Relaxed surfaces of PbCuScS3 (Cmcm)

Miller indices refer to the conventional cell with roughly a = 3.8 Å, b = 12.9 Å, c = 9.8 Å. A slab's termination, or an adsorbate's site, needn't be the most stable one. Unless it was free, the lattice is the bulk crystal's, which may come from another functional.

A (010) slab (8 Cu, 8 Pb, 24 S and 8 Sc atoms), relaxed in r2SCAN:
48
Lattice="7.6044 0 0 0 9.7545 0 0 0 27.8215" pbc="T T F"
Pb 5.539 2.439 7.864
Pb 7.527 7.316 8.027
S 7.542 0.47 8.933
S 7.542 4.407 8.933
S 3.863 0.501 8.987
S 3.863 4.376 8.987
S 1.945 7.316 9.75
S 5.64 7.316 9.865
Cu 7.568 2.439 10.115
Cu 3.779 2.439 10.152
Sc 1.907 0.02 10.631
Sc 1.907 4.857 10.631
Sc 5.693 4.896 10.722
Sc 5.693 9.736 10.722
Cu 0.029 7.316 11.119
Cu 3.75 7.316 11.208
S 1.867 2.439 11.495
S 5.723 2.439 11.607
S 0.033 5.425 12.428
S 3.761 5.408 12.407
S 0.033 9.207 12.428
S 3.761 9.224 12.407
Pb 7.583 2.439 13.84
Pb 3.811 2.439 13.921
Pb 1.892 7.316 13.9
Pb 5.725 7.316 13.981
S 1.942 0.531 15.415
S 5.671 0.547 15.394
S 1.942 4.347 15.415
S 5.671 4.33 15.394
S 7.585 7.316 16.214
S 3.836 7.316 16.327
Cu 1.954 2.439 16.613
Cu 5.674 2.439 16.702
Sc 0.01 0.019 17.099
Sc 0.01 4.859 17.099
Sc 3.796 4.897 17.19
Sc 3.796 9.735 17.19
Cu 1.924 7.316 17.67
Cu 5.74 7.316 17.707
S 0.063 2.439 17.957
S 3.759 2.439 18.072
S 1.84 5.378 18.834
S 1.84 9.253 18.834
S 5.766 5.347 18.888
S 5.766 9.285 18.888
Pb 5.78 2.439 19.795
Pb 0.164 7.316 19.958

A (010) slab (4 Cu, 4 Pb, 12 S and 4 Sc atoms), relaxed in r2SCAN with the first 10 atoms held:
24
Lattice="3.8022 0 0 0 9.7545 0 0 0 26.305" pbc="T T F"
Sc 1.901 0 10.68
Sc 1.901 4.877 10.68
Cu 0 7.316 11.097
S 1.901 2.439 11.616
S 0 5.435 12.394
S 0 9.197 12.394
Pb 0 2.439 13.911
Pb 1.901 7.316 13.911
S 1.901 0.558 15.427
S 1.901 4.32 15.427
Pb 0 7.316 7.536
Pb 1.901 2.439 7.865
S 0 0.431 8.813
S 0 4.447 8.813
S 1.901 7.316 9.765
Cu 0 2.439 10.202
S 0 7.316 16.107
Cu 1.901 2.439 16.797
Sc 0 0.016 17.282
Sc 0 4.861 17.282
Cu 1.901 7.316 17.534
S 0 2.439 18.094
S 1.901 5.506 18.78
S 1.901 9.126 18.78
